Relaxed structures: amorphous Si36Ge28Se36

A learned potential made each cell by melting and quenching, and DFT then relaxed it at 0 K.

A cell of the glass, with its volume free (28 Ge, 36 Se and 36 Si atoms), relaxed in r2SCAN+rVV10:
100
Lattice="13.5135 0 0 0 13.5135 0 0 0 13.5135" pbc="T T T"
Se 0.091 5.284 0.114
Si 3.095 13.106 0.055
Ge 12.134 8.321 0.289
Ge 7.686 4.333 0.409
Si 5.521 10.325 0.457
Se 3.261 3.681 0.74
Ge 10.087 4.628 0.714
Si 5.169 0.344 0.804
Si 1.425 2.28 0.808
Ge 10.124 7.035 0.93
Si 11.856 10.613 1.061
Si 9.543 10.479 1.473
Ge 5.336 8.22 1.613
Se 1.558 0.167 1.695
Si 4.76 2.419 1.875
Se 8.416 12.443 1.871
Ge 13.413 3.716 2.024
Si 6.12 12.039 2.002
Se 10.929 1.102 2.138
Ge 0.379 8.285 2.331
Si 11.099 3.328 2.459
Si 6.573 3.734 2.485
Ge 9.173 8.39 2.731
Se 13.334 10.695 2.778
Ge 3.125 7.938 2.908
Ge 6.911 7.839 3.464
Se 7.694 2.098 3.692
Se 3.799 5.827 3.915
Se 3.878 1.997 3.951
Se 0.781 4.577 4.073
Ge 6.235 5.551 4.1
Ge 10.137 0.203 4.42
Se 10.467 4.427 4.383
Si 12.597 7.894 4.418
Ge 5.906 12.273 4.371
Se 3.595 11.628 4.465
Si 5.851 1.146 4.747
Si 10.455 8.833 4.697
Si 12.412 5.588 4.932
Se 12.549 0.47 5.034
Si 9.891 11.116 5.045
Ge 3.739 9.281 5.054
Ge 6.192 8.906 5.58
Ge 7.486 10.963 5.796
Se 0.56 8.92 5.975
Ge 7.116 5 6.538
Se 9.474 7.575 6.461
Ge 1.687 13.078 6.478
Se 2.046 2.185 6.856
Si 5.552 1.636 7.008
Ge 11.106 11.23 7.129
Se 12.652 5.51 7.221
Si 11.934 13.492 7.153
Se 10.435 1.776 7.304
Se 3.671 6.862 7.301
Si 6.02 7.17 7.274
Se 5.108 3.817 7.373
Si 3.539 0.58 7.675
Si 12.56 9.388 7.667
Si 11.341 7.354 7.777
Ge 7.239 11.777 8.156
Ge 6.969 0.643 8.617
Ge 0.192 2.514 8.562
Se 2.854 10.228 8.655
Se 0.094 13.4 8.731
Ge 9.554 11.616 8.953
Si 9.125 1.435 9.146
Si 3.107 7.996 9.171
Si 6.416 8.085 9.495
Ge 13.5 9.469 9.942
Si 3.623 13.476 9.944
Se 8.824 3.521 10.048
Se 1.129 7.327 10.032
Ge 6.301 10.456 9.995
Si 10.763 6.916 10.055
Se 11.815 4.949 10.364
Si 4.054 11.189 10.387
Se 10.151 13.383 10.425
Se 1.691 3.342 10.457
Se 8.296 6.793 10.507
Si 5.626 0.893 10.601
Se 4.62 7.472 10.828
Se 10.066 10.053 10.922
Se 5.309 3.063 11.274
Si 11.789 8.524 11.371
Ge 1.851 0.005 11.552
Ge 0.598 11.285 11.67
Si 7.488 3.099 11.872
Si 0.758 2.067 12.064
Se 11.985 2.067 12.25
Si 6.906 11.188 12.234
Si 6.59 0 12.5
Si 11.798 4.333 12.569
Si 8.752 10.021 12.817
Si 3.582 10.927 12.81
Ge 8.331 7.664 12.851
Se 12.231 12.152 12.933
Se 8.414 1.313 12.984
Se 1.741 9.646 13.073
Se 6.334 6.437 13.481

A cell of the glass, with its volume free (28 Ge, 36 Se and 36 Si atoms), relaxed in r2SCAN+rVV10:
100
Lattice="13.5043 0 0 0 13.5043 0 0 0 13.5043" pbc="T T T"
Si 11.195 1.052 0.048
Si 10.132 5.472 0.072
Se 5.317 8.932 0.107
Se 8.624 10.944 0.335
Si 2.312 0.173 0.507
Si 4.745 5.213 0.482
Si 9.01 1.868 0.727
Si 8.366 4.155 0.742
Si 0.314 4.272 0.676
Ge 2.613 11.372 0.842
Ge 6.151 12.832 0.838
Ge 1.033 8.221 1.288
Si 4.861 10.799 1.404
Se 4.281 1.013 1.471
Si 11.968 5.434 1.538
Si 4.743 7.284 1.556
Ge 12.22 7.755 1.619
Ge 12.189 11.384 1.907
Si 12.135 0.253 2.01
Ge 0.86 0.957 2.187
Ge 0.932 10.397 2.325
Se 5.224 3.98 2.42
Se 1.204 3.293 2.566
Se 2.67 7.023 2.563
Ge 8.496 10.919 2.721
Ge 7.483 4.937 2.903
Si 8.647 1.377 3.033
Ge 7.172 12.984 3.082
Si 6.272 7.046 3.364
Si 10.688 10.708 3.62
Si 11.286 8.415 3.749
Si 3.956 0.328 3.819
Si 11.715 5.042 3.843
Ge 4.722 10.278 3.78
Ge 10.811 0.847 3.869
Se 7.116 9.197 3.975
Se 1.732 13.337 4.111
Ge 3.611 4.939 4.345
Se 9.985 6.546 4.371
Ge 7.875 3.135 4.581
Se 1.112 9.849 4.727
Se 0.217 5.876 4.755
Ge 5.589 12.459 4.91
Si 11.423 2.922 5.021
Si 13.147 8.121 5.083
Se 4.118 2.353 5.188
Se 5.31 6.448 5.339
Se 10.738 12.32 5.258
Se 13.487 2.485 5.869
Ge 6.411 1.642 6.102
Si 9.562 3.343 6.346
Se 10.102 8.914 7.106
Se 4.62 10.23 7.117
Ge 12.336 7.935 7.364
Se 9.193 1.354 7.501
Se 2.437 4.589 7.65
Se 7.869 11.574 7.607
Si 0.256 3.906 7.671
Se 1.459 12.076 7.722
Ge 3.386 2.241 7.787
Ge 9.615 5.33 7.782
Si 12.054 5.588 8.131
Se 5.869 3.094 8.163
Se 6.894 7.895 8.292
Se 11.458 12.422 8.38
Si 2.895 10.486 8.543
Si 9.846 10.797 8.514
Si 6.384 10.056 8.574
Se 2.008 8.396 8.691
Se 13.32 2.087 9.069
Ge 13.281 9.137 9.207
Ge 9.147 7.723 9.265
Si 13.369 11.522 9.28
Ge 7.867 2.07 9.405
Ge 9.021 4.214 9.964
Se 12.674 5.693 10.48
Se 9.484 9.986 10.544
Si 3.651 11.17 10.632
Se 3.767 13.463 10.707
Se 8.048 0.051 10.77
Se 7.171 5.558 10.834
Se 5.84 10.493 10.779
Si 0.79 2.282 11.12
Se 2.667 3.544 11.106
Ge 12.766 8.043 11.342
Ge 10.923 4.333 11.631
Si 0.186 12.022 11.565
Si 1.711 0.271 11.731
Se 2.975 6.862 11.694
Ge 11.251 12.751 11.775
Se 5.757 2.385 12.116
Si 1.943 10.528 12.196
Si 1.404 8.276 12.438
Ge 12.594 2.826 12.686
Si 6.597 4.42 12.725
Si 7.336 0.882 12.818
Ge 2.479 4.932 13.067
Si 11.237 8.645 13.119
Se 9.221 7.559 13.203
Si 10.95 10.97 13.394

A cell of the glass, with its volume free (28 Ge, 36 Se and 36 Si atoms), relaxed in r2SCAN+rVV10:
100
Lattice="13.6043 0 0 0 13.6043 0 0 0 13.6043" pbc="T T T"
Si 6.851 6.731 0.148
Si 7.305 4.402 0.155
Se 1.17 8.305 0.207
Se 12.883 4.773 0.34
Se 4.537 6.687 0.348
Si 11.245 12.562 0.839
Ge 9.371 3.612 1.035
Si 3.446 3.187 1.137
Se 4.317 10.107 1.174
Ge 8.857 1.239 1.483
Se 12.568 10.8 1.526
Si 5.753 3.471 1.658
Ge 6.428 1.145 1.835
Ge 11.609 6.472 1.829
Se 2.613 1.173 2.041
Si 7.482 7.854 2.171
Se 9.171 9.427 2.185
Se 2.355 4.592 2.626
Si 5.442 8.956 2.739
Se 10.251 13.368 2.749
Si 9.858 5.028 2.887
Ge 5.683 5.303 3.281
Se 2.369 11.299 3.527
Si 7.947 6.147 3.676
Ge 12.415 7.868 3.74
Si 2.479 2.62 3.817
Se 6.254 10.907 3.83
Se 3.903 7.715 3.891
Ge 5.853 0.693 4.163
Si 10.242 8.894 4.216
Se 13.103 5.659 4.429
Se 10.417 3.458 4.48
Ge 4.277 12.363 4.488
Ge 13.156 11.634 4.85
Si 2.625 9.411 4.881
Se 0.624 2.294 5.114
Si 4.401 2.35 5.136
Si 0.276 9.285 5.062
Se 10.706 10.913 5.118
Si 5.365 4.418 5.473
Si 8.866 7.426 5.45
Si 11.539 4.896 5.878
Ge 7.364 13.473 6.113
Ge 6.849 10.973 6.186
Se 7.423 4.192 6.439
Se 1.997 5.723 6.519
Se 9.568 0.66 6.737
Si 3.338 12.541 6.732
Si 1.082 3.608 6.994
Se 10.285 6.443 7
Ge 7.475 8.676 7.029
Ge 3.776 1.185 7.121
Si 3.554 9.37 7.122
Si 4.193 5.513 7.169
Se 13.324 8.562 7.212
Se 1.141 11.947 7.316
Si 4.94 11.165 7.619
Se 12.509 3.896 7.711
Ge 5.169 7.686 7.722
Ge 6.092 0.932 7.903
Si 1.45 9.72 8.128
Si 6.507 3.214 8.288
Ge 2.388 2.398 8.659
Se 10.163 11.188 8.733
Ge 4.282 3.94 8.938
Si 9.456 13.411 8.896
Si 8.309 9.865 9.015
Ge 6.378 11.225 9.587
Se 11.294 1 9.791
Ge 7.172 13.504 9.786
Se 7.991 3.876 9.864
Ge 5.14 8.067 10.246
Ge 1.531 0.79 10.523
Si 1.395 9.808 10.462
Se 13.597 6.52 10.588
Se 9.123 8.61 10.793
Ge 2.889 11.632 10.969
Se 10.616 4.965 11.111
Si 4.363 4.373 11.227
Se 12.904 10.393 11.273
Ge 5.058 10.313 11.37
Ge 7.121 7.69 11.534
Si 1.625 7.774 11.619
Se 0.797 3.001 11.692
Ge 6.591 3.395 11.748
Ge 3.782 6.64 11.655
Se 3.801 1.019 11.759
Si 6.967 0.961 11.921
Si 11.066 1.38 12.066
Si 12.099 6.245 12.24
Si 2.911 3.059 12.453
Si 9.073 0.505 12.833
Si 11.016 3.593 12.89
Se 9.686 11.882 12.892
Si 0.365 10.44 13.3
Se 2.041 11.967 13.255
Se 12.643 0.512 13.493
Se 10.973 7.773 13.469
Ge 6.273 10.857 13.528
Ge 5.639 13.315 13.502

A cell of the glass, with its volume free (28 Ge, 36 Se and 36 Si atoms), relaxed in r2SCAN+rVV10:
100
Lattice="13.6055 0 0 0 13.6055 0 0 0 13.6055" pbc="T T T"
Se 9.172 13.16 0.048
Ge 6.346 4.874 0.173
Si 8.105 11.251 0.222
Si 2.371 12.521 0.194
Si 9.393 7.352 0.336
Se 0.234 3.733 0.412
Se 5.071 8.103 0.437
Ge 9.318 3.263 0.512
Se 2.317 0.989 1.045
Se 4.116 4.606 1.162
Si 8.361 5.458 1.32
Si 12.803 5.533 1.379
Se 12.555 12.578 1.409
Ge 8.755 9.308 1.505
Se 6.221 12.219 1.514
Ge 13.58 9.262 1.642
Ge 1.57 11.1 1.919
Ge 6.558 8.577 2.313
Ge 0.21 0.963 2.517
Si 0.281 7.14 2.72
Ge 9.698 13.562 2.781
Se 3.347 9.614 2.926
Si 12.225 10.798 2.867
Se 11.416 4.747 3.091
Si 4.139 5.342 3.342
Ge 5.641 10.63 3.291
Ge 10.05 10.032 3.372
Se 7.962 5.407 3.616
Se 8.016 1.666 3.704
Si 6.056 6.701 3.771
Ge 1.248 12.68 3.765
Ge 2.166 6.636 4.114
Si 12.021 6.736 4.111
Se 8.67 11.698 4.353
Se 11.347 1.033 4.915
Se 4.374 1.412 4.945
Se 10.418 8.165 4.881
Si 13.237 11.318 4.917
Si 2.583 8.79 5.011
Se 1.163 3.33 5.134
Ge 3.612 3.863 5.323
Ge 3.097 12.885 5.289
Ge 5.108 11.446 5.527
Si 9.172 1.531 5.633
Si 1.218 5.424 5.958
Se 6.238 7.454 5.964
Si 0.76 9.725 6.238
Si 12.043 12.856 6.208
Se 12.547 6.022 6.352
Ge 4.537 9.112 6.353
Se 9.563 3.483 6.789
Si 4.997 1.408 7.196
Ge 6.202 12.874 7.213
Si 8.47 13.598 7.305
Se 13.587 0.463 7.396
Se 5.898 3.501 7.424
Si 2.011 13.062 7.423
Se 9.63 10.04 7.454
Ge 13.046 8.154 7.569
Si 10.311 12.204 7.684
Se 2.459 5.912 7.863
Ge 1.85 10.806 8.119
Si 7.948 3.079 8.37
Se 8.964 6.336 8.463
Si 4.024 9.851 8.566
Ge 3.199 1.042 8.763
Si 11.211 9.145 8.822
Se 13.374 3.331 9.11
Si 5.364 11.66 9.147
Ge 0.799 7.023 9.28
Se 8.193 1.071 9.355
Se 10.991 12.756 9.795
Se 4.952 6.627 10.046
Se 7.463 11.175 9.951
Si 1.585 2.27 10.085
Ge 8.104 4.773 10.053
Ge 10.058 7.523 10.192
Si 12.065 10.801 10.283
Si 13.389 5.195 10.424
Ge 0.851 10.677 10.352
Si 3.963 13.091 10.422
Ge 3.826 8.655 10.657
Si 1.432 8.427 11.184
Se 0.421 0.697 11.275
Si 11.336 5.826 11.34
Se 2.916 3.591 11.384
Se 9.968 3.968 11.505
Si 1.871 12.53 11.479
Ge 6.68 6.13 11.604
Si 8.353 7.905 11.882
Si 7.357 10.047 11.928
Se 5.356 0.215 12.063
Si 1.211 4.86 12.247
Si 5.137 9.725 12.409
Se 11.263 10.372 12.371
Ge 13.015 8.73 12.878
Se 2.008 6.842 13.009
Ge 4.595 11.918 13.32
Si 11.628 6.82 13.424
Se 7.066 2.628 13.457

A cell of the glass, with its volume free (28 Ge, 36 Se and 36 Si atoms), relaxed in r2SCAN+rVV10:
100
Lattice="13.5344 0 0 0 13.5344 0 0 0 13.5344" pbc="T T T"
Si 2.302 3.028 0.054
Si 12.102 8.148 0.11
Si 6.042 3.751 0.245
Se 13.275 10.16 0.307
Si 2.614 0.738 0.351
Ge 7.7 1.929 0.365
Si 7.073 5.827 0.787
Si 4.62 13.297 1.144
Se 4.01 11.069 1.296
Se 9.132 12.845 1.336
Si 9.323 5.72 1.537
Ge 11.687 13.232 1.645
Se 12.555 4.658 1.77
Si 10.388 7.814 1.79
Se 1.089 13.501 1.867
Se 8.577 9.28 1.988
Si 2.584 3.612 2.326
Si 4.921 4.038 2.363
Se 1.372 7.574 2.446
Se 5.595 6.28 2.551
Ge 8.249 2.645 2.816
Ge 0.944 5.253 3.077
Si 5.289 0.289 3.375
Ge 1.809 1.59 3.514
Ge 11.607 1.57 3.501
Si 8.817 12.759 3.52
Si 11.565 3.968 3.735
Ge 9.273 4.719 3.734
Ge 6.054 2.513 3.82
Se 11.129 7.943 4.007
Si 9.486 9.529 4.051
Se 6.715 12.23 4.277
Si 2.214 8.064 4.504
Se 10.462 11.524 4.501
Se 9.369 1.238 4.551
Se 3.831 9.654 4.705
Ge 3.434 0.379 4.902
Si 13.481 1.249 5.014
Se 3.118 6.028 4.963
Se 13.223 4.788 5.137
Ge 7.82 6.371 5.244
Se 0.045 12.477 5.245
Se 7.836 9.489 5.702
Se 0.6 8.893 5.897
Si 5.739 2.851 6.173
Si 2.064 12.46 6.31
Se 3.542 2.315 6.416
Si 2.425 10.176 6.458
Ge 6.27 5.042 6.834
Ge 4.123 6.108 7.114
Si 0.216 1.796 7.315
Se 9.489 6.762 7.302
Se 11.465 1.399 7.38
Se 7.07 1.507 7.466
Si 9.147 9.035 7.512
Se 11.117 10.103 7.896
Se 4.941 8.139 8.065
Ge 1.621 0.079 8.369
Si 2.983 9.304 8.561
Ge 0.666 3.725 8.721
Se 12.807 7.142 8.704
Se 8.829 12.825 8.748
Ge 2.584 5.315 8.827
Se 10.234 4.182 8.972
Se 4.477 11.244 9.206
Si 10.512 0.711 9.341
Ge 6.459 4.852 9.29
Si 1.525 7.385 9.391
Se 8.012 9.488 9.437
Si 7.021 2.52 9.571
Ge 8.659 5.986 9.564
Si 9.792 10.971 9.588
Si 12.441 5.085 9.676
Ge 3.648 0.038 9.889
Se 0.579 10.406 10.122
Si 9.282 2.43 10.298
Si 0.572 12.697 10.377
Se 1.204 2.262 10.557
Ge 4.278 5.154 10.62
Ge 5.367 1.445 11.071
Ge 11.916 13.394 11.069
Ge 5.315 10.15 11.376
Se 10.717 11.39 11.611
Si 1.64 7.456 11.712
Se 10.772 8.273 11.698
Si 9.196 6.649 11.825
Ge 2.393 12.986 11.899
Se 3.904 7.082 12.039
Ge 12.437 4.984 12.065
Si 4.282 3.358 12.202
Si 1.35 9.718 12.24
Se 7.074 11.718 12.238
Si 9.668 2.491 12.604
Ge 0.042 2.904 12.615
Se 7.197 7.439 12.646
Si 3.332 10.927 12.619
Si 6.26 0.153 12.978
Ge 10.152 4.778 12.996
Ge 11.75 1.241 13.128
Ge 0.285 6.446 13.383

A cell of the glass, with its volume free (28 Ge, 36 Se and 36 Si atoms), relaxed in r2SCAN+rVV10:
100
Lattice="13.5194 0 0 0 13.5194 0 0 0 13.5194" pbc="T T T"
Si 3.715 5.948 0.045
Si 11.164 1.528 0.133
Si 5.164 8.881 0.085
Si 11.171 12.701 0.101
Si 7.359 2.369 0.222
Se 8.925 12.396 0.336
Ge 11.746 5.145 0.441
Si 1.156 2.622 0.526
Se 5.511 11.068 0.53
Se 5.202 1.725 0.692
Ge 1.446 12.517 0.737
Se 10.394 8.727 0.833
Si 0.207 6.484 0.871
Si 1.884 4.793 1.055
Ge 9.083 1.12 1.192
Si 7.349 4.472 1.185
Si 12.513 3.046 1.25
Si 12.495 9.508 1.332
Se 3.849 7.698 1.54
Ge 9.549 5.273 1.694
Se 12.345 11.823 1.872
Se 2.006 10.47 2.014
Se 1.766 0.984 2.133
Si 9.855 7.429 2.662
Ge 0.318 8.028 2.831
Se 7.809 10.39 3.028
Se 6.026 4.436 3.065
Se 1.753 4.508 3.387
Si 13.2 3.433 3.5
Si 9.303 1.57 3.552
Ge 9.47 3.977 3.814
Se 4.148 12.581 3.968
Se 11.722 7.019 4.056
Si 2.523 10.978 4.167
Ge 8.632 8.575 4.405
Se 7.423 0.58 4.487
Ge 13.297 1.261 4.533
Si 8.158 11.912 4.681
Ge 11.573 4.652 4.833
Se 3.684 9.126 4.79
Si 10.965 0.57 4.859
Se 10.469 11.856 4.975
Ge 7.496 4.771 5.069
Se 4.061 2.44 5.334
Ge 6.847 7.205 5.545
Se 0.761 11.321 5.57
Si 3.564 0.277 5.799
Se 4.079 6.066 5.898
Si 1.235 0.003 6.067
Se 6.77 11.09 6.33
Si 2.738 7.874 6.44
Ge 10.146 9.113 6.453
Se 0.982 3.431 6.603
Se 0.5 7.327 6.609
Se 11.139 1.367 7.025
Ge 7.156 2.988 6.961
Ge 11.119 4.752 7.323
Si 3.13 3.067 7.366
Si 9.51 2.965 7.703
Si 8.459 10.425 7.702
Ge 10.044 6.955 7.764
Se 4.499 13.143 7.786
Ge 7.625 6.994 7.945
Si 4.17 5.11 8.033
Se 0.833 0.226 8.328
Si 13.263 4.174 8.398
Se 3.381 8.7 8.434
Se 12.066 9.998 8.357
Ge 6.507 4.895 8.546
Si 2.976 1.08 8.674
Si 0.675 6.276 8.719
Se 9.101 12.382 8.688
Se 7.381 9.113 9.319
Si 2.898 6.612 9.354
Ge 10.954 8.194 9.662
Ge 10.643 11.132 10.016
Si 9.45 2.612 10.099
Ge 12.769 6.906 10.528
Ge 12.943 3.043 10.575
Se 6.559 0.072 10.938
Si 3.298 1.71 10.903
Ge 6.104 4.348 10.907
Se 9.588 4.793 10.926
Se 2.339 11.756 10.941
Se 3.683 3.958 10.99
Si 11.197 1.495 11.224
Ge 9.27 9.292 11.166
Ge 7.412 2.279 11.328
Si 11.86 12.708 11.369
Se 4.33 8.946 11.5
Si 11.816 4.957 11.551
Si 2.922 7.171 11.674
Ge 1.143 1.77 11.829
Si 0.628 12.938 11.919
Si 4.794 0.57 12.259
Ge 0.645 7.648 12.344
Se 13.41 9.868 12.755
Ge 3.614 12.202 13.017
Ge 6.059 5.612 13.086
Se 7.134 7.751 13.403
